Relaxed point defects in GeSiS4 (I-4)

Each is one defect in a periodic cell, named by the atoms that it adds and removes. Nearby atoms may have rearranged, and its site needn't be the most stable one. Unless it was free, the lattice is the bulk crystal's, which may come from another functional.

One interstitial Cu atom (CuGe8S32Si8), relaxed in r2SCAN with the lattice free:
49
Lattice="-11.1151 0 0 0 -11.1151 -0.0002 5.5575 5.5574 9.0683" pbc="T T T"
Ge -0.01 -5.492 0.04
Ge -5.542 -0.071 0.04
S -9.932 -9.682 1.108
S -4.264 -9.716 1.145
S -6.735 -6.996 1.108
S -1.288 -6.962 1.145
S -4.194 -4.138 1.201
S -9.914 -4.042 1.212
S -6.753 -1.521 1.212
S -1.358 -1.425 1.201
Si -5.524 -8.359 2.22
Si -0.029 -8.319 2.22
Si -5.502 -2.838 2.343
Si -0.05 -2.725 2.343
S 1.347 -7.078 3.275
S -6.781 -4.132 3.339
S 1.229 -1.431 3.339
S -6.899 1.514 3.275
S -4.221 -7.104 3.353
S -1.361 -4.023 3.422
S -4.191 -1.54 3.422
S -1.331 1.541 3.354
Ge -8.334 -8.339 4.438
Ge -8.334 -2.782 4.53
Ge -2.776 2.776 4.53
Ge -2.776 -2.782 4.621
S -7.092 -6.924 5.637
S 1.54 1.361 5.637
S -1.541 -6.894 5.706
S 1.431 -4.334 5.72
S -6.984 -1.229 5.72
S -4.011 1.331 5.706
S -4.038 -4.216 5.784
S -1.515 -1.347 5.784
Si 2.725 -5.613 6.717
Si 2.837 0.05 6.717
Si -2.796 -5.592 6.84
Si -2.756 0.029 6.84
S 4.042 -4.362 7.847
S 1.521 -1.201 7.847
S -1.399 1.288 7.914
S 4.138 1.358 7.859
S 1.424 4.194 7.859
S -4.153 4.264 7.914
S -1.433 -4.38 7.951
S -4.119 -1.183 7.951
Ge 5.492 -5.573 9.02
Ge 0.071 0.01 9.02
Cu 2.781 2.776 9.064

One interstitial Co atom (CoGe13S52Si13, net moment 1 μB), relaxed in r2SCAN with the lattice free:
79
Lattice="0 -0.0001 8.9363 -13.942 -2.7882 -13.4046 2.7884 -13.9422 13.4043" pbc="T T T"
S -12.674 -4.238 -10.082
Co -13.939 -2.789 -8.944
S -12.419 -7.037 -7.783
S -9.92 -4.137 -7.813
Si -11.178 -2.843 -6.699
S -12.492 -9.615 -5.596
S -12.508 -4.087 -5.596
Ge -13.939 -2.789 -4.476
Ge -8.379 -2.788 -4.489
S -9.61 -9.819 -3.325
S -12.699 -6.877 -3.311
S -9.619 -4.242 -3.328
Si -8.361 -5.588 -2.248
S -9.697 -12.411 -1.155
S -9.706 -6.847 -1.18
S -7.027 -4.329 -1.158
S -4.085 -1.24 -1.172
Ge -11.151 -11.171 0.006
Ge -11.175 -5.591 -0.03
Ge -5.577 -5.579 -0.006
S -9.852 -15.3 1.113
S -6.832 -7.023 1.147
S -4.322 -4.131 1.143
S -6.823 -1.447 1.113
S -1.295 -1.431 1.113
S -9.903 -9.726 1.165
Si -11.096 -13.971 2.216
Si -11.157 -8.37 2.235
Si -5.574 -8.366 2.227
Si -5.578 -2.782 2.218
Si -0.051 -2.761 2.216
S -9.802 -12.712 3.33
S -6.916 -9.624 3.306
S -9.808 -7.114 3.31
S -4.231 -7.107 3.306
S -6.934 -4.036 3.288
S -1.346 -4.019 3.33
S -4.245 -1.521 3.3
Ge -8.348 -13.967 4.484
Ge -8.36 -8.37 4.459
Ge -2.787 -8.362 4.459
Ge -2.799 -2.764 4.484
S -9.701 -15.467 5.599
S -7.092 -12.498 5.633
S -4.047 -9.812 5.598
S -7.1 -6.92 5.599
S -1.537 -6.912 5.611
S -4.055 -4.233 5.633
S -1.446 -1.265 5.599
Si -8.351 -11.153 6.701
Si -2.787 -11.143 6.689
Si -2.796 -5.579 6.701
S -7.062 -15.491 7.764
S -4.12 -12.402 7.779
S -7.019 -9.892 7.791
S -1.441 -9.884 7.757
S -4.128 -6.839 7.791
S -1.45 -4.32 7.781
Ge -5.57 -11.152 8.931
Ge 0.028 -11.141 8.906
Ge 0.004 -5.56 8.942
S -4.324 -15.284 10.049
S -6.825 -12.601 10.079
S -1.227 -12.594 10.06
S -4.315 -9.708 10.083
S 1.271 -9.694 10.09
S -1.244 -7.005 10.101
Si -5.57 -13.949 11.155
Si 0.031 -13.888 11.173
Si 0.01 -8.362 11.171
S -6.902 -15.211 12.236
S -4.213 -12.695 12.225
S -1.339 -9.617 12.247
S 1.361 -12.644 12.276
S 1.345 -7.116 12.277
Ge -2.768 -13.943 13.384
S -1.528 -12.489 14.545
S 1.552 -9.854 14.561
S 1.527 -12.494 16.727

One interstitial C atom (CGe13S52Si13), relaxed in r2SCAN with the lattice free:
79
Lattice="-0.0092 0.0016 8.8256 -14.0517 -2.8135 -13.2236 2.8159 -14.1353 13.2334" pbc="T T T"
S -12.682 -4.367 -9.943
S -12.483 -7.085 -7.658
S -9.984 -4.158 -7.656
Si -11.232 -2.795 -6.586
S -12.588 -9.704 -5.522
S -9.874 -7.204 -5.519
S -12.587 -4.042 -5.509
Ge -8.422 -2.787 -4.37
S -12.812 -6.977 -3.274
S -9.683 -9.92 -3.242
S -9.657 -4.257 -3.221
Si -8.414 -5.638 -2.168
S -9.794 -12.533 -1.106
S -9.788 -6.879 -1.107
S -7.05 -4.401 -1.082
S -4.171 -2.401 -1.096
Ge -11.219 -16.92 0.029
Ge -11.246 -11.277 0.035
Ge -11.241 -5.62 0.031
Ge -5.613 -5.685 0.052
S -6.784 -1.472 1.073
S -1.24 -1.437 1.147
S -9.981 -15.46 1.178
S -9.994 -9.811 1.165
S -6.879 -7.154 1.154
S -4.363 -4.338 1.345
Si -11.241 -14.101 2.238
Si -5.626 -8.505 2.233
Si -11.243 -8.448 2.233
Si -5.606 -2.821 2.222
Si 0.014 -2.804 2.21
S -9.887 -12.852 3.312
S -6.987 -9.737 3.318
S -4.266 -7.254 3.296
S -6.989 -4.035 3.308
S -1.323 -4.049 3.3
S -4.253 -1.568 3.295
Ge -8.429 -14.11 4.445
Ge -8.435 -8.463 4.448
Ge -2.805 -8.504 4.43
Ge -2.804 -2.822 4.441
S -4.048 -4.433 5.397
S -9.674 -15.578 5.58
S -7.19 -12.646 5.588
S -4.065 -9.944 5.574
S -1.544 -7.059 5.576
S -7.182 -6.999 5.582
S -1.612 -1.348 5.627
Si -8.444 -11.285 6.647
Si -2.806 -5.691 6.611
Si -2.811 -11.291 6.653
S -7.065 -15.676 7.72
S -4.167 -12.554 7.709
S -7.081 -10.04 7.714
S -1.472 -10.024 7.73
S -4.163 -6.918 7.712
S -1.472 -4.406 7.676
Ge -5.631 -11.309 8.846
Ge 0.005 -11.276 8.836
Ge -0.008 -5.645 8.831
S -4.366 -15.452 10.007
S -6.892 -12.768 9.969
S -1.247 -12.727 9.979
S -4.382 -9.854 9.99
S 1.255 -9.814 9.973
S -1.254 -7.1 9.981
Si -0.003 -8.464 11.045
Si -5.631 -14.093 11.068
Si -0.011 -14.072 11.083
S -6.98 -15.357 12.134
C -1.34 -14.931 12.113
S -4.32 -12.815 12.148
S 1.389 -12.836 12.119
S -1.352 -9.734 12.103
S 1.345 -7.211 12.123
Ge -2.766 -14.057 13.188
S -1.555 -12.616 14.407
S 1.558 -9.928 14.396
S 1.453 -12.536 16.534

One interstitial O atom (Ge13OS52Si13), relaxed in r2SCAN with the lattice free:
79
Lattice="-0.0241 -0.0111 8.8102 -14.2222 -2.8194 -13.171 2.8597 -14.0222 -13.2051" pbc="T T T"
O -11.793 -14.713 -22.977
S -9.702 -15.452 -20.867
S -7.096 -15.606 -18.727
S -9.873 -12.488 -18.739
Ge -11.341 -16.812 -17.607
Ge -11.353 -11.27 -17.593
S -9.977 -15.377 -16.571
S -4.383 -15.401 -16.453
S -6.907 -12.722 -16.452
S -10.127 -9.782 -16.459
S -12.616 -7.081 -16.458
Si -5.645 -14.063 -15.376
Si -11.046 -13.953 -15.406
Si -11.381 -8.439 -15.373
S -9.67 -12.691 -14.424
S -6.973 -15.322 -14.281
S -4.324 -12.801 -14.282
S -12.748 -9.687 -14.302
S -7.064 -9.664 -14.328
S -10.015 -7.189 -14.308
Ge -8.41 -14.033 -13.166
Ge -8.535 -8.43 -13.184
Ge -2.856 -14.041 -13.145
S -4.151 -9.861 -12.114
S -7.206 -12.579 -11.974
S -1.64 -12.538 -12.019
S -9.771 -9.901 -12.047
S -12.972 -6.983 -12.019
S -7.276 -6.983 -12.042
Si -8.515 -11.237 -10.959
Si -2.938 -11.196 -10.979
Si -8.523 -5.623 -10.971
S 0.935 -12.59 -10.058
S -4.274 -12.482 -9.936
S -7.19 -9.98 -9.858
S -9.899 -6.872 -9.916
S -4.2 -6.858 -9.921
S -12.835 -4.369 -9.891
S -1.69 -9.929 -9.82
Ge -5.71 -11.245 -8.763
Ge -11.37 -5.634 -8.773
Ge -5.677 -5.62 -8.787
Ge -0.278 -11.265 -8.725
S 1.166 -9.876 -7.72
S -6.944 -7.073 -7.658
S -1.231 -7.071 -7.656
S -4.458 -9.797 -7.614
S -10.106 -4.192 -7.631
S -4.421 -4.17 -7.644
S -1.439 -12.701 -7.47
Si -0.006 -8.474 -6.608
Si -5.711 -8.428 -6.568
Si -11.346 -2.809 -6.581
Si -5.672 -2.822 -6.562
Si -0.062 -14.029 -6.52
S 1.382 -7.237 -5.559
S -12.754 -4.048 -5.554
S 1.344 -12.767 -5.511
S -1.385 -9.679 -5.506
S -4.333 -7.171 -5.528
S -7.024 -4.085 -5.497
Ge -2.871 -8.424 -4.395
Ge -8.502 -2.836 -4.38
Ge -2.827 -2.794 -4.375
S -4.085 -4.264 -3.254
S 1.71 -9.937 -3.224
S -1.608 -6.986 -3.244
S -9.781 -4.274 -3.245
Si -2.849 -5.622 -2.17
S -7.174 -4.385 -1.105
S -1.474 -4.379 -1.108
S -4.205 -1.267 -1.013
Ge 0.003 -5.628 0.013
S -1.2 -1.404 1.136
S -6.961 -1.482 1.194
Si 0.013 -2.788 2.218
S -1.368 -4.025 3.284
S -4.329 -1.572 3.299
S -1.648 -1.337 5.603

One interstitial Zn atom (Ge13S52Si13Zn), relaxed in r2SCAN with the lattice free:
79
Lattice="-0.0014 -0.0155 -8.7863 14.0525 2.8945 -13.1692 2.7633 -14.3194 13.1534" pbc="T T T"
S 12.353 1.566 -16.552
Zn 7.9 0.605 -14.427
S 12.586 -1.519 -14.311
S 9.897 1.797 -14.027
Ge 14.053 -2.764 -13.169
S 6.921 0.69 -12.326
S 15.315 -7.044 -11.977
S 12.828 -4.219 -12.015
S 9.682 -1.548 -12.025
S 12.805 1.462 -12.028
Si 8.289 -0.238 -11.066
Si 14.072 -5.619 -10.986
Si 14.033 0.076 -10.978
S 9.599 1.187 -10.09
S 12.684 -6.846 -9.952
S 9.72 -4.447 -9.968
S 15.441 -4.392 -9.905
S 12.644 -1.169 -9.938
S 7.149 -1.439 -9.691
Ge 11.129 0.083 -8.865
Ge 11.242 -5.599 -8.803
Ge 5.645 -0.128 -8.743
S 12.688 -9.382 -7.818
S 12.504 -4.061 -7.769
S 15.591 -7.148 -7.656
S 6.835 -4.355 -7.68
S 10.033 -6.987 -7.574
S 4.354 -1.519 -7.58
S 9.962 -1.397 -7.63
Si 5.583 -2.989 -6.654
Si 11.403 -8.315 -6.595
Si 11.268 -2.769 -6.616
S 10.037 -9.707 -5.635
S 6.993 -7.353 -5.571
S 9.988 -4.143 -5.59
S 7.037 -1.809 -5.594
S 15.478 -9.749 -5.476
S 4.248 -4.162 -5.498
S 1.342 -1.604 -5.502
S 12.592 -7.102 -5.305
Ge 8.498 -8.587 -4.458
Ge 8.51 -3.02 -4.387
Ge 2.794 -2.867 -4.375
Ge 14.035 -8.479 -4.324
S 4.05 -7.116 -3.253
S 9.696 -7.106 -3.279
S 7.174 -4.441 -3.332
S 1.553 -4.349 -3.259
S 4.075 -1.403 -3.271
S 12.734 -9.963 -3.235
Si 13.913 -11.428 -2.224
Si 8.428 -5.773 -2.216
Si 2.799 -5.735 -2.215
Si 2.858 -0.012 -2.191
Si 8.437 -11.309 -2.138
S 15.348 -10.203 -1.204
S 9.808 -10.126 -1.168
S 7.089 -7.047 -1.153
S 1.431 -6.951 -1.127
S 4.179 -4.507 -1.147
S 1.476 -1.232 -1.119
Ge 5.602 -11.444 0.003
Ge 5.604 -5.817 -0.035
Ge 11.157 -11.134 0.635
S 6.866 -9.992 1.134
S 4.358 -7.269 1.107
S 1.241 -4.178 1.129
Si 5.628 -8.608 2.188
S 7.017 -13.136 3.269
S 4.273 -9.839 3.28
Ge 2.757 -14.303 4.364
Ge 2.808 -8.58 4.401
S 7.242 -10.128 5.326
S 3.991 -12.815 5.494
S 9.634 -12.853 5.571
Si 2.77 -11.428 6.579
S 7.042 -12.626 7.583
S 4.153 -10.186 7.636
S 4.39 -12.926 9.931

One interstitial N atom (Ge13NS52Si13, net moment 1 μB), relaxed in r2SCAN with the lattice free:
79
Lattice="-0.0504 -0.0122 8.8931 -14.0627 -2.7934 -13.2507 2.898 -14.0137 -13.3363" pbc="T T T"
S -9.608 -15.456 -21.077
S -7.031 -15.557 -18.876
S -9.729 -12.454 -18.91
Ge -11.194 -16.806 -17.753
Ge -11.183 -11.216 -17.745
S -9.962 -15.357 -16.576
S -4.335 -15.378 -16.581
S -6.819 -12.659 -16.627
S -9.92 -9.771 -16.612
S -12.42 -7.045 -16.622
Si -11.18 -8.418 -15.551
Si -11.229 -14.013 -15.506
Si -5.585 -14.008 -15.528
S -6.952 -15.248 -14.459
S -4.225 -12.752 -14.466
S -12.558 -9.672 -14.511
S -9.792 -7.175 -14.506
S -9.877 -12.752 -14.439
S -6.901 -9.674 -14.428
Ge -8.411 -14.002 -13.312
Ge -2.778 -14.003 -13.314
Ge -8.375 -8.418 -13.313
S -12.556 -6.852 -12.477
S -7.16 -12.563 -12.151
S -1.522 -12.57 -12.152
S -9.652 -9.853 -12.169
S -4.012 -9.88 -12.195
S -7.143 -6.95 -12.158
Si -8.416 -11.21 -11.08
Si -2.771 -11.21 -11.083
Si -8.414 -5.621 -11.076
S 1.519 -12.447 -10.061
S -4.132 -12.455 -10.004
S -7.057 -9.962 -10.007
S -1.41 -9.956 -10.021
S -9.756 -6.878 -9.995
S -12.628 -4.367 -10.034
S -4.137 -6.882 -9.885
Ge -5.603 -11.216 -8.863
Ge 0.06 -11.208 -8.896
Ge -11.201 -5.608 -8.864
Ge -5.629 -5.613 -8.817
S -1.115 -6.975 -7.771
S -1.208 -12.648 -7.746
S -4.359 -9.77 -7.702
S 1.3 -9.75 -7.744
S -6.876 -7.066 -7.671
S -9.985 -4.143 -7.692
S -4.409 -4.107 -7.69
Si 0.058 -8.377 -6.676
Si 0.019 -14.003 -6.645
Si -5.614 -8.426 -6.619
Si -11.261 -2.786 -6.65
Si -5.696 -2.771 -6.626
S 1.392 -12.753 -5.605
S -1.319 -9.613 -5.598
S -4.259 -7.167 -5.552
S 1.426 -7.142 -5.606
S -12.646 -4.018 -5.603
S -7.034 -4.047 -5.568
S -1.901 -4.436 -5.352
Ge -2.801 -8.42 -4.414
Ge -8.483 -2.81 -4.401
Ge -3.07 -2.801 -4.261
S 1.605 -9.87 -3.36
S -9.719 -4.281 -3.262
S -1.611 -6.999 -3.171
S -4.242 -4.293 -3.056
Si -2.875 -5.633 -2.105
S -7.146 -4.383 -1.067
S -1.452 -4.375 -1.133
S -4.189 -1.215 -1.109
Ge 0.121 -5.584 -0.073
S -1.143 -1.499 1.08
S -6.96 -1.443 1.135
Si 0.248 -2.853 1.994
N -0.71 -4.003 2.75
S -4.466 -1.519 3.409
S -1.695 -1.403 5.615

One interstitial Fe atom (FeGe13S52Si13, net moment 2 μB), relaxed in r2SCAN with the lattice free:
79
Lattice="-0.0102 -0.0057 -8.9328 13.9724 2.9026 -13.3815 2.7043 -14.0051 13.3931" pbc="T T T"
S 12.483 1.553 -16.687
S 12.434 -1.432 -14.603
S 9.879 1.629 -14.606
Ge 13.907 -2.674 -13.366
Fe 11.273 0.185 -13.353
S 15.139 -6.816 -12.257
S 12.638 -4.11 -12.22
S 9.83 -1.091 -12.162
S 7.193 1.417 -12.229
S 12.703 1.49 -12.168
Si 13.889 -5.48 -11.154
Si 13.975 0.1 -11.085
Si 8.497 0.156 -11.098
S 12.543 -6.744 -10.094
S 9.566 -4.341 -10.146
S 15.245 -4.24 -10.068
S 7.134 -1.184 -10.125
S 12.638 -1.14 -10
S 9.728 1.454 -9.929
Ge 11.058 -5.505 -8.959
Ge 5.62 -0.015 -8.957
Ge 11.173 0.129 -8.874
S 12.32 -4.018 -7.86
S 4.328 -1.477 -7.887
S 9.848 -6.987 -7.794
S 15.447 -6.94 -7.761
S 6.784 -4.186 -7.784
S 9.861 -1.311 -7.78
Si 11.105 -8.322 -6.71
Si 5.564 -2.788 -6.723
Si 11.039 -2.741 -6.717
S 4.179 -4.045 -5.671
S 15.357 -9.53 -5.599
S 6.855 -7.178 -5.628
S 12.437 -7.048 -5.629
S 9.775 -3.991 -5.618
S 6.871 -1.551 -5.645
S 1.342 -1.529 -5.61
Ge 8.314 -8.411 -4.472
Ge 13.901 -8.267 -4.468
Ge 2.796 -2.797 -4.462
Ge 8.278 -2.799 -4.301
S 6.936 -4.486 -3.392
S 12.667 -9.731 -3.307
S 3.973 -6.96 -3.317
S 9.55 -6.992 -3.287
S 1.514 -4.228 -3.316
S 4.064 -1.363 -3.312
Si 13.949 -11.068 -2.26
Si 8.311 -11.217 -2.246
Si 8.23 -5.665 -2.243
Si 2.737 -5.601 -2.232
Si 2.826 0.001 -2.24
S 9.673 -9.938 -1.196
S 1.336 -6.833 -1.182
S 1.461 -1.242 -1.157
S 15.235 -9.823 -1.116
S 6.981 -6.936 -1.062
S 4.075 -4.38 -1.122
Ge 5.521 -11.216 -0.003
Ge 11.109 -11.124 0.027
Ge 5.535 -5.636 0.022
S 12.38 -9.652 1.125
S 1.205 -4.11 1.125
S 6.766 -9.783 1.165
S 4.259 -7.071 1.173
Si 5.515 -8.425 2.237
S 6.875 -12.757 3.284
S 4.162 -9.67 3.324
S 9.799 -9.613 3.287
Ge 2.739 -13.971 4.454
Ge 2.726 -8.395 4.462
S 9.562 -12.565 5.61
S 3.987 -12.54 5.627
S 7.073 -9.877 5.591
Si 2.735 -11.181 6.7
S 6.989 -12.461 7.79
S 4.09 -9.942 7.782
S 4.271 -12.666 10.067

One interstitial B atom (BGe13S52Si13, net moment 1 μB), relaxed in r2SCAN with the lattice free:
79
Lattice="-0.0566 -0.0421 9.0716 -13.9217 -2.7088 -13.4996 2.8786 -13.76 -13.5563" pbc="T T T"
S -9.444 -15.217 -21.409
S -6.809 -15.311 -19.29
S -9.679 -12.176 -19.31
Ge -10.844 -16.293 -18.269
Ge -11.116 -11.014 -18.039
S -9.445 -14.848 -17.403
S -4.228 -15.091 -16.856
S -6.771 -12.451 -16.888
S -12.348 -6.904 -16.902
S -9.885 -9.589 -16.816
Si -10.881 -14.019 -16.062
Si -5.523 -13.784 -15.772
Si -11.135 -8.234 -15.749
S -6.867 -15.047 -14.698
S -9.869 -12.698 -14.686
S -6.887 -9.475 -14.734
S -9.782 -6.968 -14.69
S -4.222 -12.545 -14.626
S -12.503 -9.411 -14.59
Ge -8.33 -8.236 -13.56
Ge -8.315 -13.794 -13.544
Ge -2.76 -13.783 -13.464
S -7.094 -12.33 -12.374
S -9.592 -9.673 -12.418
S -4.036 -9.645 -12.405
S -7.073 -6.826 -12.368
S -12.788 -6.548 -12.374
S -1.536 -12.303 -12.33
Si -8.359 -10.994 -11.29
Si -2.82 -10.977 -11.261
Si -8.338 -5.502 -11.277
B 2 -12.804 -11.085
S -4.153 -12.258 -10.189
S -9.702 -6.774 -10.225
S -4.102 -6.733 -10.181
S -7.033 -9.768 -10.148
S -1.502 -9.754 -10.129
S -12.489 -4.154 -10.005
S 0.963 -12.841 -9.634
Ge -5.597 -11.039 -8.997
Ge -11.085 -5.551 -8.972
Ge -5.559 -5.502 -9.011
Ge -0.193 -11.097 -8.898
S 1.173 -9.617 -7.887
S -6.824 -6.94 -7.861
S -4.336 -9.617 -7.821
S -1.225 -6.835 -7.815
S -9.785 -4.155 -7.822
S -4.31 -4.075 -7.829
S -1.406 -12.428 -7.519
Si 0.002 -8.243 -6.758
Si -11.054 -2.796 -6.794
Si -5.587 -8.271 -6.74
Si -5.575 -2.755 -6.726
Si -0.038 -13.792 -6.628
S 1.427 -12.485 -5.782
S -1.354 -9.474 -5.651
S 1.363 -7.015 -5.672
S -12.469 -4.039 -5.749
S -4.254 -7.012 -5.65
S -6.869 -4.041 -5.62
Ge -2.81 -8.255 -4.479
Ge -8.322 -2.79 -4.478
Ge -2.851 -2.729 -4.448
S 1.667 -9.856 -3.424
S -4.09 -4.243 -3.373
S -1.555 -6.828 -3.298
S -9.621 -4.194 -3.319
Si -2.831 -5.512 -2.207
S -7.061 -4.294 -1.102
S -1.508 -4.239 -1.109
S -4.102 -1.256 -0.953
Ge -0.046 -5.453 0.062
S -6.89 -1.47 1.25
S -1.013 -0.645 1.46
Si 0.002 -2.553 2.403
S -1.409 -3.844 3.323
S -4.32 -1.512 3.44
S -1.683 -1.505 5.965
